Relaxed structures from a DFT study of Ca on Ga's site in GaN (P63mc)

They can include metastable forms and reference structures, such as a clean host or a free molecule. Learned potentials proposed many of the starting structures, and made any amorphous part.

A periodic cell (CaGa149N150, charge +1, net moment 2 μB), relaxed in HSE06:
300
Lattice="15.9242 0 0 -7.9621 13.7908 0 0 0 15.534" pbc="T T T"
Ga 3.189 1.836 0.006
N 6.388 1.849 1.93
N 9.558 1.842 1.945
N 12.731 1.842 1.946
N -0.03 1.851 1.925
N 1.567 4.616 1.925
N 4.799 4.615 1.924
N 11.146 4.599 1.949
N -3.187 7.355 1.949
N -0.007 7.36 1.946
N 3.184 7.357 1.949
N 6.375 7.359 1.946
N 9.555 7.355 1.95
N -1.593 10.109 1.945
N 1.591 10.114 1.949
N 4.777 10.113 1.949
N 7.961 10.106 1.946
N -6.374 12.843 1.924
N -3.185 12.85 1.93
N -0.001 12.872 1.95
N 3.184 12.872 1.949
N 6.368 12.87 1.949
N 3.18 1.841 2.034
N -1.598 4.6 1.952
N 7.965 4.6 1.951
N -4.778 10.109 1.951
Ga 1.537 0.887 2.467
Ga 3.185 3.741 2.467
Ga 4.844 0.881 2.575
Ga 7.973 0.919 2.586
Ga 11.142 0.918 2.581
Ga 14.31 0.916 2.571
Ga -0.011 3.684 2.572
Ga 6.379 3.677 2.579
Ga 9.557 3.677 2.583
Ga 12.732 3.679 2.583
Ga -1.597 6.441 2.583
Ga 7.965 6.437 2.584
Ga 11.146 6.436 2.584
Ga 1.584 6.456 2.571
Ga 4.784 6.452 2.573
Ga -3.183 9.192 2.583
Ga -0.002 9.198 2.581
Ga 3.183 9.2 2.583
Ga 6.368 9.195 2.58
Ga 9.555 9.19 2.584
Ga -4.772 11.944 2.579
Ga -1.587 11.942 2.586
Ga 7.951 11.937 2.572
Ga 1.591 11.952 2.584
Ga 4.771 11.95 2.583
N 1.266 0.737 4.424
N 3.18 4.051 4.424
N 4.962 0.812 4.477
N 8.009 0.915 4.536
N 11.15 0.914 4.535
N 14.292 0.907 4.53
N 0.002 3.676 4.539
N 6.371 3.672 4.539
N 9.56 3.677 4.538
N 12.738 3.677 4.539
N -1.593 6.437 4.539
N 7.964 6.435 4.54
N 11.148 6.435 4.538
N 1.583 6.476 4.53
N 4.787 6.474 4.531
N -3.182 9.189 4.538
N 0.006 9.193 4.535
N 3.185 9.2 4.537
N 6.366 9.196 4.535
N 9.556 9.192 4.54
N -1.566 11.914 4.536
N 1.598 11.949 4.537
N 4.772 11.948 4.537
N 7.934 11.924 4.531
N -4.772 11.953 4.539
Ca 3.129 1.871 5.029
Ga 6.417 1.815 5.181
Ga 9.57 1.84 5.181
Ga 12.709 1.845 5.184
Ga -0.119 1.867 5.22
Ga -1.614 4.609 5.181
Ga 7.976 4.596 5.178
Ga 11.144 4.601 5.177
Ga 1.508 4.685 5.22
Ga 4.865 4.673 5.212
Ga -3.19 7.355 5.177
Ga -0.02 7.378 5.184
Ga 3.187 7.376 5.182
Ga 6.39 7.372 5.182
Ga 9.559 7.352 5.177
Ga -4.769 10.102 5.178
Ga -1.586 10.099 5.181
Ga 1.593 10.117 5.177
Ga 4.775 10.114 5.177
Ga 7.957 10.087 5.182
Ga -6.392 12.758 5.212
Ga -3.141 12.842 5.181
Ga 0.007 12.867 5.172
Ga 3.182 12.869 5.176
Ga 6.353 12.859 5.181
N -0.007 1.841 7.143
N 6.374 1.838 7.133
N 9.558 1.84 7.132
N 12.738 1.839 7.132
N -1.592 4.597 7.13
N 1.587 4.602 7.144
N 4.779 4.6 7.139
N 7.961 4.596 7.129
N 11.147 4.598 7.128
N -3.186 7.354 7.128
N -0.001 7.356 7.132
N 3.185 7.355 7.13
N 6.37 7.356 7.13
N 9.555 7.355 7.128
N -4.777 10.114 7.129
N -1.592 10.11 7.132
N 1.592 10.113 7.128
N 4.778 10.113 7.128
N 7.962 10.112 7.13
N -6.371 12.868 7.139
N -3.182 12.868 7.133
N 0.001 12.871 7.127
N 3.185 12.872 7.128
N 6.37 12.871 7.13
N 3.175 1.844 7.26
Ga 1.596 0.921 7.806
Ga 4.772 0.922 7.783
Ga 7.964 0.917 7.77
Ga 11.144 0.917 7.771
Ga 14.32 0.914 7.782
Ga -0.007 3.682 7.79
Ga 3.185 3.673 7.806
Ga 6.376 3.67 7.776
Ga 9.556 3.677 7.768
Ga 12.735 3.679 7.77
Ga -1.596 6.439 7.77
Ga 1.591 6.448 7.782
Ga 4.778 6.444 7.779
Ga 7.964 6.435 7.768
Ga 11.146 6.436 7.767
Ga -3.184 9.193 7.768
Ga 0 9.198 7.771
Ga 3.184 9.198 7.768
Ga 6.368 9.195 7.771
Ga 9.556 9.192 7.768
Ga 7.956 11.947 7.779
Ga -4.768 11.95 7.776
Ga -1.589 11.951 7.77
Ga 1.591 11.953 7.765
Ga 4.773 11.95 7.768
N 4.786 0.914 9.742
N 7.964 0.919 9.721
N 11.146 0.919 9.72
N 14.327 0.919 9.727
N -0.001 3.678 9.733
N 6.368 3.678 9.726
N 9.554 3.678 9.718
N 12.738 3.678 9.719
N -1.594 6.436 9.719
N 1.59 6.439 9.727
N 4.778 6.439 9.725
N 7.962 6.436 9.718
N 11.146 6.436 9.718
N -3.186 9.193 9.718
N 0 9.195 9.72
N 3.184 9.195 9.718
N 6.369 9.194 9.719
N 9.554 9.193 9.718
N 7.96 11.95 9.725
N -4.778 11.953 9.726
N -1.591 11.95 9.721
N 1.593 11.952 9.717
N 4.776 11.952 9.718
N 1.577 0.912 9.752
N 3.183 3.694 9.752
Ga -0.007 1.837 10.373
Ga 3.186 1.838 10.35
Ga 6.373 1.836 10.363
Ga 9.554 1.839 10.355
Ga 12.734 1.84 10.358
Ga -1.598 4.6 10.358
Ga 1.59 4.604 10.373
Ga 4.781 4.602 10.369
Ga 7.964 4.598 10.354
Ga 11.145 4.598 10.355
Ga -3.187 7.356 10.355
Ga -0.004 7.359 10.358
Ga 3.185 7.36 10.358
Ga 6.373 7.357 10.356
Ga 9.555 7.355 10.354
Ga -4.777 10.111 10.354
Ga -1.593 10.113 10.355
Ga 1.592 10.115 10.355
Ga 4.776 10.114 10.355
Ga 7.962 10.11 10.356
Ga -6.372 12.866 10.369
Ga -3.181 12.87 10.363
Ga 0.001 12.871 10.354
Ga 3.183 12.871 10.355
Ga 6.366 12.869 10.358
N -0.004 1.839 12.323
N 3.183 1.84 12.315
N 6.37 1.839 12.316
N 9.554 1.84 12.306
N 12.736 1.841 12.308
N -1.598 4.6 12.308
N 1.59 4.6 12.323
N 4.778 4.599 12.321
N 7.964 4.599 12.305
N 11.146 4.598 12.307
N -3.187 7.355 12.307
N -0.003 7.357 12.308
N 3.184 7.359 12.308
N 6.371 7.356 12.307
N 9.554 7.355 12.306
N -4.778 10.11 12.305
N -1.594 10.113 12.306
N 1.592 10.114 12.306
N 4.776 10.114 12.307
N 7.962 10.111 12.307
N -6.372 12.87 12.321
N -3.185 12.871 12.316
N 0.001 12.871 12.305
N 3.183 12.871 12.306
N 6.366 12.87 12.308
Ga 1.594 0.92 12.946
Ga 4.776 0.92 12.945
Ga 7.965 0.917 12.94
Ga 11.144 0.919 12.94
Ga 14.323 0.917 12.94
Ga -0.009 3.682 12.938
Ga 3.185 3.675 12.946
Ga 6.376 3.679 12.938
Ga 9.555 3.678 12.941
Ga 12.735 3.679 12.942
Ga -1.596 6.439 12.942
Ga 1.59 6.444 12.94
Ga 4.778 6.443 12.939
Ga 7.963 6.436 12.941
Ga 11.146 6.436 12.942
Ga -3.185 9.193 12.941
Ga -0.001 9.197 12.94
Ga 3.183 9.198 12.942
Ga 6.368 9.195 12.94
Ga 9.554 9.192 12.941
Ga -4.775 11.946 12.938
Ga 7.956 11.948 12.939
Ga -1.589 11.951 12.94
Ga 1.591 11.953 12.942
Ga 4.773 11.951 12.942
N 1.593 0.921 14.916
N 4.774 0.921 14.91
N 7.965 0.917 14.891
N 11.144 0.918 14.893
N 14.322 0.916 14.892
N -0.01 3.683 14.889
N 3.184 3.676 14.916
N 6.377 3.68 14.889
N 9.555 3.678 14.894
N 12.736 3.679 14.896
N -1.595 6.438 14.896
N 1.59 6.446 14.892
N 4.777 6.445 14.892
N 7.963 6.437 14.895
N 11.146 6.436 14.895
N -3.185 9.193 14.894
N -0.001 9.197 14.893
N 3.183 9.197 14.895
N 6.367 9.195 14.893
N 9.554 9.193 14.895
N -4.776 11.944 14.889
N 7.954 11.947 14.892
N -1.589 11.95 14.891
N 1.592 11.952 14.895
N 4.774 11.952 14.895
Ga -0.019 1.846 15.502
Ga 6.38 1.842 15.518
Ga 9.554 1.839 15.527
Ga 12.731 1.84 15.525
Ga -1.602 4.602 15.528
Ga 1.577 4.61 15.502
Ga 4.794 4.608 15.503
Ga 7.967 4.599 15.529
Ga 11.144 4.599 15.529
Ga -3.188 7.356 15.529
Ga -0.006 7.362 15.525
Ga 3.184 7.361 15.525
Ga 6.374 7.359 15.525
Ga 9.555 7.355 15.529
Ga -4.777 10.108 15.529
Ga -1.593 10.113 15.527
Ga 1.591 10.116 15.528
Ga 4.776 10.114 15.528
Ga 7.961 10.108 15.525
Ga -6.371 12.851 15.503
Ga -3.183 12.86 15.518
Ga 0 12.871 15.53
Ga 3.182 12.872 15.528
Ga 6.364 12.868 15.525

A periodic cell (CaGa149N150, net moment 1 μB), relaxed in HSE06:
300
Lattice="15.9242 0 0 -7.9621 13.7908 0 0 0 15.534" pbc="T T T"
Ga 3.189 1.842 0.018
Ga 7.962 4.598 -0.001
Ga 3.184 7.356 -0.002
Ga 0 12.871 -0.001
N -0.032 1.85 1.922
N 6.388 1.849 1.927
N 9.557 1.842 1.947
N 12.73 1.842 1.947
N 1.572 4.61 1.928
N 4.794 4.608 1.927
N -0.005 7.359 1.946
N 6.373 7.357 1.947
N -1.592 10.107 1.946
N 1.592 10.113 1.95
N 7.96 10.104 1.947
N -6.377 12.839 1.922
N -3.184 12.848 1.928
N 6.366 12.87 1.95
N 3.179 1.836 2.014
N -1.598 4.599 1.952
N 7.965 4.599 1.951
N 11.146 4.598 1.951
N -3.187 7.354 1.95
N 3.184 7.355 1.951
N 9.555 7.354 1.951
N -4.778 10.108 1.952
N 4.776 10.112 1.95
N -0.001 12.872 1.951
N 3.183 12.872 1.95
Ga 1.545 0.892 2.461
Ga 4.833 0.889 2.576
Ga 7.967 0.922 2.589
Ga 11.141 0.919 2.584
Ga 14.312 0.918 2.573
Ga -0.002 3.686 2.578
Ga 3.186 3.742 2.576
Ga 6.37 3.678 2.586
Ga 9.554 3.678 2.587
Ga 12.735 3.68 2.586
Ga -1.594 6.44 2.585
Ga 1.586 6.444 2.588
Ga 4.781 6.44 2.589
Ga 7.962 6.435 2.587
Ga 11.146 6.436 2.586
Ga -3.182 9.192 2.585
Ga -0.001 9.194 2.586
Ga 3.183 9.193 2.587
Ga 6.366 9.189 2.584
Ga 9.554 9.19 2.586
Ga -4.772 11.947 2.578
Ga -1.589 11.943 2.588
Ga 4.771 11.949 2.585
Ga 7.951 11.936 2.573
Ga 1.59 11.951 2.587
N 1.239 0.716 4.409
N 4.979 0.802 4.467
N 8.011 0.917 4.538
N 11.15 0.916 4.537
N 14.287 0.908 4.531
N 0.004 3.682 4.54
N 6.371 3.679 4.54
N 9.559 3.681 4.541
N 12.74 3.681 4.541
N 3.184 3.912 4.467
N -1.595 6.44 4.54
N 7.967 6.439 4.541
N 11.148 6.437 4.539
N 1.569 6.484 4.537
N 4.799 6.48 4.538
N -3.183 9.19 4.54
N 0.003 9.196 4.538
N 3.185 9.201 4.539
N 6.368 9.198 4.537
N 9.557 9.193 4.541
N -1.562 11.908 4.537
N 1.598 11.949 4.539
N 4.771 11.949 4.539
N 7.93 11.919 4.531
N -4.772 11.954 4.54
Ca 3.11 1.796 5.075
Ga 6.407 1.824 5.171
Ga 9.568 1.843 5.18
Ga 12.71 1.848 5.183
Ga -0.119 1.876 5.21
Ga -1.597 4.61 5.178
Ga 4.783 4.637 5.171
Ga 7.961 4.597 5.175
Ga 11.145 4.602 5.177
Ga 1.596 4.656 5.176
Ga -3.188 7.354 5.177
Ga -0.009 7.372 5.182
Ga 3.187 7.361 5.171
Ga 6.38 7.365 5.18
Ga 9.557 7.352 5.177
Ga -4.768 10.104 5.178
Ga -1.583 10.097 5.182
Ga 1.592 10.114 5.175
Ga 4.774 10.111 5.176
Ga 7.955 10.084 5.183
Ga -6.397 12.751 5.21
Ga -3.132 12.846 5.176
Ga 0.006 12.871 5.171
Ga 3.181 12.87 5.176
Ga 6.352 12.861 5.181
N -0.005 1.84 7.139
N 6.374 1.838 7.132
N 9.559 1.841 7.133
N 12.738 1.84 7.132
N -1.592 4.598 7.13
N 1.591 4.604 7.134
N 4.778 4.602 7.132
N 7.963 4.598 7.13
N 11.148 4.598 7.13
N -3.186 7.355 7.13
N -0.003 7.358 7.134
N 3.185 7.357 7.128
N 6.374 7.359 7.133
N 9.556 7.356 7.13
N -4.777 10.114 7.13
N -1.592 10.109 7.134
N 1.592 10.114 7.129
N 4.778 10.114 7.129
N 7.962 10.112 7.132
N -6.372 12.867 7.139
N -3.18 12.867 7.134
N 0.001 12.872 7.128
N 3.186 12.873 7.129
N 6.37 12.872 7.131
N 3.177 1.835 7.31
Ga 1.594 0.92 7.816
Ga 4.777 0.922 7.791
Ga 7.962 0.921 7.766
Ga 11.144 0.919 7.77
Ga 14.324 0.917 7.779
Ga 0.006 3.688 7.775
Ga 3.187 3.677 7.791
Ga 6.366 3.676 7.763
Ga 9.553 3.679 7.766
Ga 12.739 3.681 7.768
Ga -1.593 6.438 7.768
Ga 1.593 6.44 7.769
Ga 4.778 6.436 7.766
Ga 7.962 6.435 7.766
Ga 11.147 6.436 7.767
Ga -3.183 9.193 7.768
Ga 0.001 9.195 7.77
Ga 3.184 9.193 7.764
Ga 6.367 9.192 7.77
Ga 9.557 9.192 7.768
Ga 7.956 11.947 7.779
Ga -4.766 11.952 7.775
Ga -1.589 11.951 7.769
Ga 1.591 11.952 7.764
Ga 4.773 11.95 7.767
N 7.966 0.919 9.72
N 11.147 0.919 9.721
N 14.327 0.919 9.726
N 0 3.677 9.727
N 6.369 3.678 9.722
N 9.555 3.678 9.718
N 12.738 3.678 9.719
N -1.594 6.436 9.719
N 1.59 6.44 9.722
N 4.778 6.44 9.72
N 7.963 6.437 9.718
N 11.147 6.436 9.719
N -3.185 9.193 9.719
N 0.001 9.195 9.721
N 3.185 9.195 9.717
N 6.369 9.195 9.721
N 9.554 9.193 9.719
N -1.59 11.949 9.722
N 7.959 11.949 9.726
N -4.778 11.953 9.727
N 1.593 11.952 9.717
N 4.776 11.952 9.719
N 1.572 0.908 9.761
N 4.793 0.91 9.751
N 3.184 3.696 9.751
Ga 3.187 1.84 10.34
Ga -0.008 1.84 10.373
Ga 6.374 1.839 10.363
Ga 9.554 1.84 10.354
Ga 12.734 1.841 10.357
Ga -1.594 4.599 10.355
Ga 1.593 4.603 10.366
Ga 4.779 4.602 10.363
Ga 7.961 4.597 10.352
Ga 11.145 4.598 10.355
Ga -3.186 7.355 10.355
Ga -0.001 7.357 10.355
Ga 3.185 7.357 10.353
Ga 6.37 7.355 10.354
Ga 9.554 7.354 10.355
Ga -4.777 10.111 10.355
Ga -1.592 10.112 10.355
Ga 1.593 10.114 10.354
Ga 4.775 10.113 10.355
Ga 7.961 10.108 10.357
Ga -6.373 12.864 10.373
Ga -3.18 12.869 10.366
Ga 0.001 12.872 10.353
Ga 3.183 12.871 10.355
Ga 6.366 12.87 10.358
N -0.005 1.84 12.323
N 3.183 1.838 12.308
N 6.372 1.839 12.316
N 9.555 1.84 12.306
N 12.736 1.84 12.308
N -1.597 4.599 12.306
N 1.59 4.6 12.318
N 4.778 4.599 12.316
N 7.964 4.599 12.304
N 11.146 4.598 12.307
N -3.186 7.355 12.307
N -0.002 7.356 12.307
N 3.184 7.357 12.306
N 6.37 7.355 12.306
N 9.554 7.354 12.307
N -4.778 10.109 12.306
N -1.593 10.111 12.307
N 1.592 10.114 12.307
N 4.776 10.113 12.307
N 7.961 10.11 12.308
N -6.372 12.867 12.323
N -3.184 12.868 12.318
N 0.001 12.87 12.306
N 3.183 12.871 12.307
N 6.366 12.87 12.308
Ga 1.596 0.922 12.946
Ga 4.774 0.922 12.944
Ga 7.964 0.918 12.941
Ga 11.143 0.919 12.942
Ga 14.324 0.917 12.941
Ga -0.005 3.684 12.941
Ga 3.185 3.674 12.944
Ga 6.373 3.68 12.941
Ga 9.553 3.678 12.942
Ga 12.737 3.679 12.943
Ga -1.594 6.437 12.942
Ga 1.592 6.44 12.942
Ga 4.776 6.439 12.941
Ga 7.962 6.435 12.942
Ga 11.146 6.436 12.943
Ga -3.185 9.192 12.942
Ga 0 9.194 12.942
Ga 3.183 9.194 12.943
Ga 6.367 9.192 12.942
Ga 9.554 9.191 12.943
Ga -4.775 11.945 12.941
Ga -1.589 11.95 12.942
Ga 7.956 11.947 12.941
Ga 1.591 11.951 12.943
Ga 4.773 11.95 12.943
N 1.592 0.92 14.911
N 4.773 0.921 14.905
N 7.966 0.916 14.891
N 11.144 0.918 14.894
N 14.321 0.915 14.892
N -0.008 3.684 14.889
N 3.184 3.674 14.905
N 6.374 3.681 14.888
N 9.554 3.678 14.895
N 12.737 3.679 14.896
N -1.594 6.437 14.895
N 1.591 6.442 14.892
N 4.776 6.441 14.891
N 7.962 6.436 14.895
N 11.146 6.436 14.896
N -3.185 9.192 14.895
N 0 9.194 14.894
N 3.183 9.194 14.896
N 6.367 9.192 14.894
N 9.554 9.192 14.896
N -4.776 11.943 14.889
N -1.588 11.949 14.892
N 7.952 11.945 14.892
N 1.591 11.951 14.896
N 4.773 11.95 14.896
Ga -0.017 1.847 15.503
Ga 6.377 1.843 15.519
Ga 9.553 1.84 15.53
Ga 12.731 1.841 15.528
Ga -1.598 4.601 15.532
Ga 1.586 4.603 15.519
Ga 4.784 4.602 15.519
Ga 11.144 4.597 15.531
Ga -3.186 7.355 15.531
Ga -0.001 7.357 15.53
Ga 6.369 7.354 15.53
Ga 9.553 7.353 15.531
Ga -4.777 10.108 15.532
Ga -1.592 10.112 15.53
Ga 1.591 10.113 15.531
Ga 4.775 10.111 15.531
Ga 7.959 10.106 15.528
Ga -6.372 12.853 15.503
Ga -3.183 12.863 15.519
Ga 3.181 12.871 15.531
Ga 6.364 12.868 15.528

A periodic cell (CaGa149N150, charge -1), relaxed in HSE06:
300
Lattice="15.9242 0 0 -7.9621 13.7908 0 0 0 15.534" pbc="T T T"
Ga 3.184 1.839 0.029
Ga 9.555 1.839 -0.001
Ga 12.738 1.839 -0.001
Ga -1.594 4.598 0.002
Ga 7.963 4.598 0.002
Ga 11.146 4.597 0
Ga -3.185 7.356 0
Ga -0.001 7.356 -0.001
Ga 3.184 7.356 0.001
Ga 6.37 7.356 -0.001
Ga 9.554 7.356 0
Ga -4.778 10.112 0.002
Ga -1.592 10.113 -0.001
Ga 1.592 10.113 0
Ga 4.777 10.113 0
Ga 7.961 10.113 -0.001
Ga 0 12.872 0.001
Ga 3.184 12.872 0
Ga 6.369 12.872 0.001
N -0.024 1.849 1.924
N 6.392 1.85 1.924
N 9.56 1.841 1.948
N 12.733 1.841 1.948
N 1.571 4.612 1.924
N 4.797 4.612 1.924
N -0.005 7.359 1.948
N 6.374 7.359 1.948
N -1.592 10.107 1.948
N 7.961 10.107 1.948
N -6.373 12.846 1.924
N -3.183 12.846 1.923
N 3.184 1.839 1.997
N -1.598 4.6 1.953
N 7.967 4.6 1.953
N 11.146 4.598 1.952
N -3.186 7.355 1.952
N 3.184 7.356 1.952
N 9.555 7.355 1.952
N -4.778 10.108 1.953
N 1.592 10.113 1.952
N 4.777 10.113 1.952
N 0 12.871 1.952
N 3.184 12.872 1.952
N 6.369 12.871 1.952
Ga 1.546 0.893 2.571
Ga 4.822 0.893 2.571
Ga 7.966 0.922 2.591
Ga 11.146 0.921 2.589
Ga 14.326 0.922 2.591
Ga 0.001 3.677 2.585
Ga 3.184 3.73 2.571
Ga 6.368 3.677 2.584
Ga 9.555 3.678 2.589
Ga 12.738 3.678 2.589
Ga -1.593 6.437 2.589
Ga 1.587 6.439 2.591
Ga 4.782 6.439 2.591
Ga 7.962 6.437 2.589
Ga 11.146 6.436 2.588
Ga -3.185 9.194 2.589
Ga -0.002 9.194 2.589
Ga 3.184 9.194 2.59
Ga 6.37 9.193 2.589
Ga 9.554 9.194 2.589
Ga -1.593 11.947 2.591
Ga 7.962 11.947 2.591
Ga -4.778 11.954 2.585
Ga 1.592 11.952 2.59
Ga 4.777 11.952 2.59
N 1.357 0.784 4.451
N 5.013 0.784 4.451
N 8.021 0.916 4.539
N 11.146 0.918 4.54
N 14.272 0.916 4.539
N -0.001 3.678 4.541
N 6.37 3.678 4.541
N 9.558 3.682 4.543
N 12.735 3.682 4.543
N 3.184 3.95 4.451
N -1.598 6.438 4.543
N 7.967 6.438 4.543
N 11.146 6.436 4.541
N 1.565 6.489 4.539
N 4.804 6.489 4.539
N -3.187 9.189 4.543
N 0.001 9.195 4.54
N 3.184 9.201 4.541
N 6.367 9.195 4.54
N 9.555 9.189 4.543
N -1.561 11.903 4.539
N 1.598 11.949 4.541
N 4.77 11.949 4.541
N 7.929 11.903 4.539
N -4.778 11.952 4.541
Ca 3.185 1.839 5.123
Ga -0.046 1.817 5.166
Ga 6.415 1.817 5.166
Ga 9.573 1.842 5.181
Ga 12.72 1.842 5.181
Ga -1.59 4.596 5.175
Ga 1.588 4.648 5.166
Ga 4.781 4.648 5.166
Ga 7.959 4.596 5.175
Ga 11.146 4.601 5.178
Ga -3.189 7.353 5.178
Ga -0.013 7.37 5.181
Ga 3.184 7.36 5.17
Ga 6.382 7.37 5.181
Ga 9.557 7.353 5.178
Ga -4.778 10.117 5.176
Ga -1.586 10.095 5.181
Ga 1.592 10.113 5.175
Ga 4.777 10.113 5.175
Ga 7.955 10.095 5.181
Ga -6.412 12.843 5.166
Ga -3.143 12.843 5.166
Ga 0.003 12.869 5.17
Ga 3.184 12.872 5.175
Ga 6.365 12.869 5.17
N -0.007 1.837 7.132
N 6.375 1.837 7.132
N 9.559 1.841 7.136
N 12.734 1.841 7.136
N -1.594 4.598 7.132
N 1.59 4.604 7.132
N 4.778 4.604 7.132
N 7.962 4.598 7.132
N 11.146 4.599 7.132
N -3.187 7.354 7.132
N -0.005 7.359 7.136
N 3.184 7.357 7.129
N 6.374 7.359 7.136
N 9.556 7.354 7.132
N -4.778 10.113 7.132
N -1.592 10.108 7.136
N 1.591 10.113 7.131
N 4.777 10.113 7.131
N 7.961 10.108 7.136
N -6.375 12.867 7.132
N -3.181 12.867 7.132
N 0.001 12.871 7.129
N 3.184 12.872 7.131
N 6.368 12.871 7.129
N 3.184 1.839 7.365
Ga 1.588 0.917 7.802
Ga 4.781 0.917 7.802
Ga 7.962 0.921 7.766
Ga 11.146 0.919 7.77
Ga 14.331 0.921 7.766
Ga 0.005 3.675 7.761
Ga 3.184 3.682 7.802
Ga 6.364 3.675 7.761
Ga 9.553 3.679 7.766
Ga 12.74 3.679 7.766
Ga -1.593 6.435 7.766
Ga 1.591 6.436 7.766
Ga 4.778 6.436 7.766
Ga 7.962 6.435 7.766
Ga 11.146 6.436 7.767
Ga -3.187 9.194 7.766
Ga 0 9.194 7.77
Ga 3.184 9.193 7.763
Ga 6.369 9.194 7.77
Ga 9.555 9.194 7.766
Ga -4.778 11.959 7.761
Ga -1.593 11.951 7.766
Ga 1.591 11.953 7.763
Ga 4.777 11.953 7.763
Ga 7.962 11.951 7.766
N 7.967 0.919 9.722
N 11.146 0.918 9.723
N 14.325 0.919 9.722
N 0 3.678 9.723
N 6.369 3.678 9.723
N 9.555 3.679 9.72
N 12.738 3.679 9.72
N -1.594 6.437 9.72
N 1.589 6.441 9.722
N 4.779 6.441 9.722
N 7.963 6.437 9.72
N 11.146 6.436 9.721
N -3.185 9.193 9.72
N 0.001 9.195 9.723
N 3.184 9.196 9.719
N 6.368 9.195 9.723
N 9.554 9.193 9.72
N -1.59 11.947 9.722
N 7.958 11.947 9.722
N -4.778 11.952 9.723
N 1.593 11.952 9.719
N 4.775 11.952 9.719
N 1.569 0.906 9.76
N 4.8 0.906 9.76
N 3.184 3.704 9.76
Ga 3.184 1.839 10.328
Ga -0.008 1.839 10.367
Ga 6.376 1.839 10.367
Ga 9.556 1.839 10.355
Ga 12.737 1.839 10.355
Ga -1.592 4.597 10.352
Ga 1.589 4.603 10.367
Ga 4.78 4.603 10.367
Ga 7.961 4.597 10.352
Ga 11.146 4.597 10.356
Ga -3.186 7.355 10.356
Ga -0.001 7.356 10.355
Ga 3.184 7.356 10.353
Ga 6.37 7.356 10.355
Ga 9.554 7.355 10.356
Ga -4.778 10.114 10.352
Ga -1.592 10.112 10.355
Ga 1.593 10.114 10.355
Ga 4.776 10.114 10.355
Ga 7.961 10.112 10.355
Ga -6.374 12.866 10.367
Ga -3.182 12.866 10.367
Ga 0 12.871 10.353
Ga 3.184 12.871 10.355
Ga 6.368 12.871 10.353
N -0.006 1.84 12.319
N 3.184 1.839 12.301
N 6.374 1.84 12.319
N 9.556 1.84 12.308
N 12.737 1.84 12.308
N -1.597 4.599 12.305
N 1.588 4.601 12.319
N 4.781 4.601 12.319
N 7.965 4.599 12.305
N 11.146 4.598 12.309
N -3.186 7.355 12.309
N -0.002 7.357 12.308
N 3.184 7.358 12.306
N 6.371 7.357 12.308
N 9.555 7.355 12.309
N -4.778 10.109 12.305
N -1.593 10.111 12.308
N 1.592 10.114 12.308
N 4.776 10.114 12.308
N 7.962 10.111 12.308
N -6.372 12.866 12.319
N -3.184 12.866 12.319
N 0.002 12.87 12.306
N 3.184 12.871 12.308
N 6.367 12.87 12.306
Ga 1.597 0.922 12.943
Ga 4.772 0.922 12.943
Ga 7.965 0.918 12.944
Ga 11.146 0.92 12.944
Ga 14.328 0.918 12.944
Ga -0.005 3.68 12.943
Ga 3.184 3.672 12.943
Ga 6.374 3.68 12.943
Ga 9.554 3.678 12.944
Ga 12.739 3.678 12.944
Ga -1.593 6.436 12.944
Ga 1.592 6.44 12.944
Ga 4.777 6.44 12.944
Ga 7.962 6.436 12.944
Ga 11.146 6.436 12.945
Ga -3.186 9.194 12.944
Ga -0.001 9.194 12.944
Ga 3.184 9.194 12.945
Ga 6.369 9.194 12.944
Ga 9.554 9.194 12.944
Ga -4.778 11.947 12.943
Ga -1.59 11.95 12.944
Ga 1.592 11.952 12.945
Ga 4.777 11.952 12.945
Ga 7.958 11.95 12.944
N 1.594 0.921 14.9
N 4.774 0.921 14.9
N 7.968 0.916 14.892
N 11.146 0.919 14.895
N 14.325 0.916 14.892
N -0.007 3.682 14.888
N 3.184 3.675 14.9
N 6.376 3.682 14.888
N 9.555 3.678 14.896
N 12.738 3.678 14.896
N -1.594 6.437 14.896
N 1.592 6.443 14.892
N 4.777 6.443 14.892
N 7.963 6.437 14.896
N 11.146 6.436 14.897
N -3.185 9.193 14.896
N 0 9.195 14.895
N 3.184 9.195 14.897
N 6.368 9.195 14.895
N 9.554 9.193 14.896
N -4.778 11.944 14.888
N -1.587 11.949 14.892
N 7.955 11.949 14.892
N 1.593 11.952 14.897
N 4.776 11.952 14.897
Ga -0.007 1.842 15.52
Ga 6.375 1.842 15.52
Ga 1.586 4.601 15.52
Ga 4.783 4.601 15.52
Ga -6.37 12.865 15.52
Ga -3.185 12.865 15.52
